Relaxed structures from a DFT study of these cases:
- the etch step (*Ge)3GeCl + H(g) → (*Ge)2GeHCl + *Ge• (H• breaking the Ge-Ge back bond) on Ge(111), with one Cl on each top Ge atom
- the etch step H(g) → H (on its neighbour Ge), with none of the surface's bonds parted (the first reaction of H• near the Ge-Ge back bond of (*Ge)3GeCl) on Ge(111), with one Cl on each top Ge atom

They can include metastable forms and reference structures, such as a clean host or a free molecule. Learned potentials proposed many of the starting structures, and made any amorphous part.

A slab (Cl9Ge54H10, net moment 1 μB), relaxed in r2SCAN+rVV10 with the first 27 atoms held:
73
Lattice="11.9997 0 0 -5.9999 10.3921 0 0 0 25" pbc="T T F"
H 0 0 6
H 4 0 6
H 8 0 6
H -2 3.464 6
H 2 3.464 6
H 6 3.464 6
H -4 6.928 6
H 0 6.928 6
H 4 6.928 6
Ge 0 0 7.541
Ge 4 0 7.541
Ge 8 0 7.541
Ge -2 3.464 7.541
Ge 2 3.464 7.541
Ge 6 3.464 7.541
Ge -4 6.928 7.541
Ge 0 6.928 7.541
Ge 4 6.928 7.541
Ge 0 2.309 8.357
Ge 4 2.309 8.357
Ge 8 2.309 8.357
Ge -2 5.773 8.357
Ge 2 5.773 8.357
Ge 6 5.773 8.357
Ge -4 9.237 8.357
Ge 0 9.237 8.357
Ge 4 9.237 8.357
Ge 0.003 2.308 10.794
Ge 4.002 2.308 10.794
Ge 8.003 2.308 10.794
Ge -1.997 5.772 10.794
Ge 2.002 5.772 10.794
Ge 6.003 5.772 10.794
Ge -3.997 9.236 10.794
Ge 0.003 9.236 10.793
Ge 4.003 9.236 10.794
Ge 2.004 1.152 11.615
Ge 6.004 1.152 11.614
Ge 10.004 1.152 11.615
Ge 0.004 4.616 11.615
Ge 4.004 4.616 11.614
Ge 8.004 4.616 11.614
Ge -1.995 8.081 11.615
Ge 2.004 8.08 11.615
Ge 6.004 8.08 11.614
Ge 2.005 1.151 14.064
Ge 6.005 1.151 14.063
Ge 10.006 1.151 14.063
Ge 0.006 4.615 14.064
Ge 4.006 4.615 14.062
Ge 8.005 4.615 14.062
Ge -1.994 8.079 14.063
Ge 2.005 8.08 14.063
Ge 6.006 8.079 14.062
Ge -1.993 3.46 14.842
Ge 2.007 3.46 14.842
Ge 6.007 3.46 14.84
Ge -3.993 6.923 14.84
Ge 0.007 6.923 14.841
Ge 4.007 6.924 14.84
Ge -5.992 10.387 14.842
Ge -1.993 10.388 14.84
Ge 2.007 10.388 14.84
Cl -1.993 3.459 16.996
Cl 2.014 3.46 16.997
Cl 6.011 3.467 16.995
Cl 0.011 6.922 16.996
Cl 4.02 6.917 16.995
Cl 8.004 6.917 16.995
Cl -5.989 10.38 16.997
Cl -1.988 10.386 16.995
Cl 2.01 10.387 16.995
H 5.987 5.79 19.108

A slab (Cl9Ge54H10, net moment 1 μB), relaxed in r2SCAN+rVV10 with the first 27 atoms held:
73
Lattice="11.9997 0 0 -5.9999 10.3921 0 0 0 25" pbc="T T F"
H 0 0 6
H 4 0 6
H 8 0 6
H -2 3.464 6
H 2 3.464 6
H 6 3.464 6
H -4 6.928 6
H 0 6.928 6
H 4 6.928 6
Ge 0 0 7.541
Ge 4 0 7.541
Ge 8 0 7.541
Ge -2 3.464 7.541
Ge 2 3.464 7.541
Ge 6 3.464 7.541
Ge -4 6.928 7.541
Ge 0 6.928 7.541
Ge 4 6.928 7.541
Ge 0 2.309 8.357
Ge 4 2.309 8.357
Ge 8 2.309 8.357
Ge -2 5.773 8.357
Ge 2 5.773 8.357
Ge 6 5.773 8.357
Ge -4 9.237 8.357
Ge 0 9.237 8.357
Ge 4 9.237 8.357
Ge 0.003 2.309 10.794
Ge 4.003 2.309 10.794
Ge 8.002 2.309 10.794
Ge -1.997 5.773 10.794
Ge 2.003 5.773 10.794
Ge 6.002 5.773 10.794
Ge -3.997 9.237 10.794
Ge 0.003 9.237 10.794
Ge 4.002 9.237 10.793
Ge 2.004 1.153 11.614
Ge 6.004 1.153 11.614
Ge 10.004 1.153 11.614
Ge 0.004 4.617 11.614
Ge 4.004 4.617 11.615
Ge 8.004 4.617 11.614
Ge -1.996 8.081 11.614
Ge 2.004 8.081 11.614
Ge 6.004 8.081 11.614
Ge 2.006 1.154 14.063
Ge 6.005 1.154 14.063
Ge 10.005 1.154 14.062
Ge 0.006 4.618 14.063
Ge 4.005 4.618 14.064
Ge 8.005 4.618 14.063
Ge -1.995 8.081 14.063
Ge 2.006 8.081 14.062
Ge 6.005 8.081 14.062
Ge -1.993 3.463 14.839
Ge 2.007 3.462 14.84
Ge 6.007 3.462 14.84
Ge -3.993 6.926 14.84
Ge 0.007 6.926 14.84
Ge 4.007 6.927 14.842
Ge -5.993 10.39 14.838
Ge -1.993 10.39 14.84
Ge 2.007 10.39 14.838
Cl -1.989 3.462 16.993
Cl 2.011 3.46 16.994
Cl 6.011 3.46 16.995
Cl -3.992 6.926 16.995
Cl 0.013 6.925 16.995
Cl 4.01 6.931 16.997
Cl -5.993 10.385 16.994
Cl -1.989 10.387 16.995
Cl 2.013 10.386 16.993
H 4.02 9.259 19.065

A slab (Cl9Ge54H10), relaxed in r2SCAN+rVV10 with the first 27 atoms held:
73
Lattice="11.9997 0 0 -5.9999 10.3921 0 0 0 25" pbc="T T F"
H 0 0 6
H 4 0 6
H 8 0 6
H -2 3.464 6
H 2 3.464 6
H 6 3.464 6
H -4 6.928 6
H 0 6.928 6
H 4 6.928 6
Ge 0 0 7.541
Ge 4 0 7.541
Ge 8 0 7.541
Ge -2 3.464 7.541
Ge 2 3.464 7.541
Ge 6 3.464 7.541
Ge -4 6.928 7.541
Ge 0 6.928 7.541
Ge 4 6.928 7.541
Ge 0 2.309 8.357
Ge 4 2.309 8.357
Ge 8 2.309 8.357
Ge -2 5.773 8.357
Ge 2 5.773 8.357
Ge 6 5.773 8.357
Ge -4 9.237 8.357
Ge 0 9.237 8.357
Ge 4 9.237 8.357
Ge -0.007 2.312 10.794
Ge 4.006 2.323 10.8
Ge 8.003 2.313 10.792
Ge -1.999 5.768 10.793
Ge 1.999 5.772 10.799
Ge 6.01 5.804 10.79
Ge -3.993 9.235 10.775
Ge 0.028 9.23 10.802
Ge 4.031 9.229 10.794
Ge 1.996 1.148 11.589
Ge 9.994 1.149 11.617
Ge 6 1.154 11.615
Ge 0 4.62 11.633
Ge 4.011 4.647 11.631
Ge 7.991 4.622 11.621
Ge -2.001 8.088 11.59
Ge 2.036 8.074 11.642
Ge 6.019 8.095 11.678
Ge 1.95 1.071 14.016
Ge -2.092 8.068 14.018
Ge 5.976 1.14 14.059
Ge 9.996 1.156 14.065
Ge 0.012 4.624 14.087
Ge 4.014 4.606 14.082
Ge 8.005 4.631 14.069
Ge 5.76 7.948 14.121
Ge 1.976 8.086 14.098
Ge 7.984 0.011 14.849
Ge 1.989 3.376 14.807
Ge -2.001 3.469 14.85
Ge 6.008 3.453 14.846
Ge -0.092 6.966 14.811
Ge 7.88 6.954 14.824
Ge 5.94 10.302 14.833
Ge -2.037 10.369 14.824
Ge 3.387 6.591 15.412
H 2.327 5.915 16.3
Cl 8.005 0.003 17.004
Cl 0.063 0.127 16.974
Cl 2.011 3.277 16.965
Cl 5.996 3.476 17.001
Cl 9.995 3.46 17.003
Cl -3.866 6.93 16.968
Cl -0.148 7.034 16.972
Cl 4.654 7.338 17.01
Cl -2.009 10.391 16.975

A slab (Cl9Ge54H10), relaxed in r2SCAN+rVV10 with the first 27 atoms held:
73
Lattice="11.9997 0 0 -5.9999 10.3921 0 0 0 25" pbc="T T F"
H 0 0 6
H 4 0 6
H 8 0 6
H -2 3.464 6
H 2 3.464 6
H 6 3.464 6
H -4 6.928 6
H 0 6.928 6
H 4 6.928 6
Ge 0 0 7.541
Ge 4 0 7.541
Ge 8 0 7.541
Ge -2 3.464 7.541
Ge 2 3.464 7.541
Ge 6 3.464 7.541
Ge -4 6.928 7.541
Ge 0 6.928 7.541
Ge 4 6.928 7.541
Ge 0 2.309 8.357
Ge 4 2.309 8.357
Ge 8 2.309 8.357
Ge -2 5.773 8.357
Ge 2 5.773 8.357
Ge 6 5.773 8.357
Ge -4 9.237 8.357
Ge 0 9.237 8.357
Ge 4 9.237 8.357
Ge -0.006 2.314 10.794
Ge 4.006 2.306 10.775
Ge 8.006 2.312 10.793
Ge 5.979 5.75 10.79
Ge -2.001 5.77 10.792
Ge 2.023 5.751 10.794
Ge -4.008 9.226 10.8
Ge 0.021 9.218 10.802
Ge 4.002 9.239 10.799
Ge 2.004 1.162 11.589
Ge 5.995 1.153 11.59
Ge 9.999 1.155 11.633
Ge 0.003 4.627 11.617
Ge 7.994 4.625 11.621
Ge -1.999 8.084 11.614
Ge 2.026 8.056 11.642
Ge 5.981 8.06 11.631
Ge 3.999 4.597 11.678
Ge 2.048 1.24 14.016
Ge 5.968 1.242 14.017
Ge 10.002 1.143 14.087
Ge -0.003 4.622 14.065
Ge 7.993 4.609 14.069
Ge 3.998 4.894 14.121
Ge -1.998 8.112 14.059
Ge 1.986 8.102 14.097
Ge 6.019 8.078 14.082
Ge 4.002 0.045 14.823
Ge 0.071 0.054 14.807
Ge 7.922 0.061 14.811
Ge 9.996 3.463 14.849
Ge 2.049 3.562 14.833
Ge 5.918 3.555 14.824
Ge -3.986 6.928 14.846
Ge -0.017 6.936 14.848
Ge 3.986 7.628 15.411
H 4.04 8.884 16.299
Cl 3.998 0.01 16.975
Cl 0.167 0.084 16.965
Cl 7.835 0.076 16.972
Cl 1.924 3.348 16.974
Cl 6.066 3.347 16.967
Cl -1.997 3.471 17.003
Cl 3.973 6.158 17.01
Cl 0.001 6.923 17.004
Cl 7.989 6.927 17.001

A slab (Cl9Ge54H10, net moment 1 μB), relaxed in r2SCAN+rVV10 with the first 27 atoms held:
73
Lattice="11.9997 0 0 -5.9999 10.3921 0 0 0 25" pbc="T T F"
H 0 0 6
H 4 0 6
H 8 0 6
H -2 3.464 6
H 2 3.464 6
H 6 3.464 6
H -4 6.928 6
H 0 6.928 6
H 4 6.928 6
Ge 0 0 7.541
Ge 4 0 7.541
Ge 8 0 7.541
Ge -2 3.464 7.541
Ge 2 3.464 7.541
Ge 6 3.464 7.541
Ge -4 6.928 7.541
Ge 0 6.928 7.541
Ge 4 6.928 7.541
Ge 0 2.309 8.358
Ge 4 2.309 8.358
Ge 8 2.309 8.358
Ge -2 5.773 8.358
Ge 2 5.773 8.358
Ge 6 5.773 8.358
Ge -4 9.237 8.358
Ge 0 9.237 8.358
Ge 4 9.237 8.358
Ge 0.003 2.307 10.794
Ge 3.997 2.325 10.803
Ge 8.009 2.309 10.794
Ge -1.995 5.765 10.794
Ge 2 5.783 10.794
Ge 6.01 5.767 10.799
Ge -4.015 9.232 10.803
Ge -0.004 9.239 10.776
Ge 3.991 9.232 10.794
Ge 6.004 1.149 11.584
Ge 10.009 1.147 11.617
Ge 2.004 1.152 11.618
Ge 0.011 4.614 11.617
Ge 4.003 4.642 11.636
Ge 8.009 4.613 11.631
Ge -1.993 8.082 11.584
Ge 1.994 8.086 11.624
Ge 5.981 8.068 11.636
Ge 6.047 1.085 14.014
Ge -1.916 8.076 14.014
Ge 2.027 1.139 14.067
Ge 10.017 1.152 14.067
Ge 0.011 4.605 14.067
Ge 4.011 4.588 14.09
Ge 8.004 4.616 14.085
Ge 2.093 8.029 14.075
Ge 6.032 8.088 14.09
Ge 6.023 3.371 14.803
Ge 0.065 6.912 14.836
Ge -3.908 6.955 14.803
Ge 2.047 10.344 14.836
Ge -1.961 10.369 14.825
Ge 0.019 0.002 14.858
Ge 2.008 3.446 14.858
Ge -1.989 3.458 14.851
Ge 4.675 6.538 15.395
H 5.705 5.943 16.359
Cl 3.263 7.354 16.825
Cl 7.937 0.123 16.981
Cl 6.001 3.268 16.965
Cl -1.975 3.449 17.006
Cl 2.019 3.473 17.014
Cl -0.137 6.92 16.981
Cl -3.831 7.024 16.965
Cl -1.976 10.379 16.978
Cl 6.001 10.37 17.014

A slab (Cl9Ge54H10), relaxed in r2SCAN+rVV10 with the first 27 atoms held:
73
Lattice="11.9997 0 0 -5.9999 10.3921 0 0 0 25" pbc="T T F"
H 0 0 6
H 4 0 6
H 8 0 6
H -2 3.464 6
H 2 3.464 6
H 6 3.464 6
H -4 6.928 6
H 0 6.928 6
H 4 6.928 6
Ge 0 0 7.541
Ge 4 0 7.541
Ge 8 0 7.541
Ge -2 3.464 7.541
Ge 2 3.464 7.541
Ge 6 3.464 7.541
Ge -4 6.928 7.541
Ge 0 6.928 7.541
Ge 4 6.928 7.541
Ge 0 2.309 8.357
Ge 4 2.309 8.357
Ge 8 2.309 8.357
Ge -2 5.773 8.357
Ge 2 5.773 8.357
Ge 6 5.773 8.357
Ge -4 9.237 8.357
Ge 0 9.237 8.357
Ge 4 9.237 8.357
Ge -0.003 2.317 10.792
Ge 3.995 2.31 10.771
Ge 7.997 2.315 10.792
Ge -2 5.781 10.793
Ge 1.992 5.794 10.797
Ge 6.01 5.792 10.797
Ge -4.007 9.234 10.802
Ge 0.015 9.231 10.806
Ge 4.001 9.246 10.803
Ge 2.004 1.16 11.589
Ge 5.992 1.159 11.594
Ge 9.999 1.165 11.619
Ge 0 4.626 11.613
Ge 4.001 4.628 11.558
Ge 8.003 4.625 11.614
Ge -1.996 8.089 11.62
Ge 2.026 8.091 11.674
Ge 5.984 8.091 11.665
Ge 2.005 1.132 14.022
Ge 6.001 1.132 14.031
Ge 3.971 4.38 13.952
Ge 9.99 1.168 14.066
Ge -0.012 4.628 14.06
Ge 7.983 4.635 14.061
Ge -1.99 8.075 14.07
Ge 2.039 8.087 14.146
Ge 5.992 8.122 14.136
Ge 0.014 0.042 14.829
Ge 7.981 0.022 14.833
Ge 1.959 3.411 14.808
Ge 6.011 3.418 14.806
Ge 9.985 3.48 14.838
Ge -1.998 10.389 14.83
Ge -4.003 6.942 14.862
Ge 0.019 6.933 14.863
H 4.03 5.693 15.088
Ge 4.033 7.319 15.365
Cl 3.998 0.024 16.984
Cl 0.122 0.219 16.975
Cl 7.87 0.236 16.977
Cl -2.003 3.507 16.992
Cl 2.074 3.549 16.955
Cl 5.908 3.572 16.955
Cl 0.008 6.926 17.019
Cl 7.992 6.934 17.018
Cl 3.969 7.857 17.45

A slab (Cl9Ge54H10, net moment 1 μB), relaxed in r2SCAN+rVV10 with the first 27 atoms held:
73
Lattice="11.9997 0 0 -5.9999 10.3921 0 0 0 25" pbc="T T F"
H 0 0 6
H 4 0 6
H 8 0 6
H -2 3.464 6
H 2 3.464 6
H 6 3.464 6
H -4 6.928 6
H 0 6.928 6
H 4 6.928 6
Ge 0 0 7.541
Ge 4 0 7.541
Ge 8 0 7.541
Ge -2 3.464 7.541
Ge 2 3.464 7.541
Ge 6 3.464 7.541
Ge -4 6.928 7.541
Ge 0 6.928 7.541
Ge 4 6.928 7.541
Ge 0 2.309 8.357
Ge 4 2.309 8.357
Ge 8 2.309 8.357
Ge -2 5.773 8.357
Ge 2 5.773 8.357
Ge 6 5.773 8.357
Ge -4 9.237 8.357
Ge 0 9.237 8.357
Ge 4 9.237 8.357
Ge 0.009 2.304 10.791
Ge 4.005 2.326 10.802
Ge 8.014 2.305 10.793
Ge -1.99 5.762 10.793
Ge 2.003 5.802 10.792
Ge 6.01 5.767 10.801
Ge -4.014 9.223 10.801
Ge 0.009 9.231 10.772
Ge 3.976 9.22 10.793
Ge 2.008 1.149 11.614
Ge 6.004 1.144 11.591
Ge 10.01 1.142 11.619
Ge 0.015 4.615 11.62
Ge 3.994 4.647 11.646
Ge 8.007 4.614 11.637
Ge -1.991 8.084 11.59
Ge 5.971 8.072 11.646
Ge 1.98 8.094 11.683
Ge 6.081 1.059 14.018
Ge -1.881 8.058 14.017
Ge 2.039 1.131 14.059
Ge 10.01 1.136 14.065
Ge 0.019 4.62 14.065
Ge 4.025 4.582 14.101
Ge 8.012 4.61 14.09
Ge 2.3 7.909 14.122
Ge 6.043 8.076 14.102
Ge 0.023 0 14.846
Ge 2.009 3.444 14.846
Ge 6.03 3.354 14.813
Ge -1.981 3.451 14.846
Ge 0.143 6.946 14.816
Ge -3.891 6.954 14.812
Ge 2.058 10.26 14.82
Ge -1.95 10.362 14.815
Ge 4.646 6.554 15.424
H 5.743 5.918 16.298
Cl 7.965 0.094 16.963
Cl 6.017 3.247 16.972
Cl -1.968 3.444 16.999
Cl 2.017 3.454 17.001
Cl -0.102 6.913 16.961
Cl -3.806 7.02 16.971
Cl 3.377 7.285 17.025
Cl -5.983 10.379 17.001
Cl -1.971 10.375 16.967
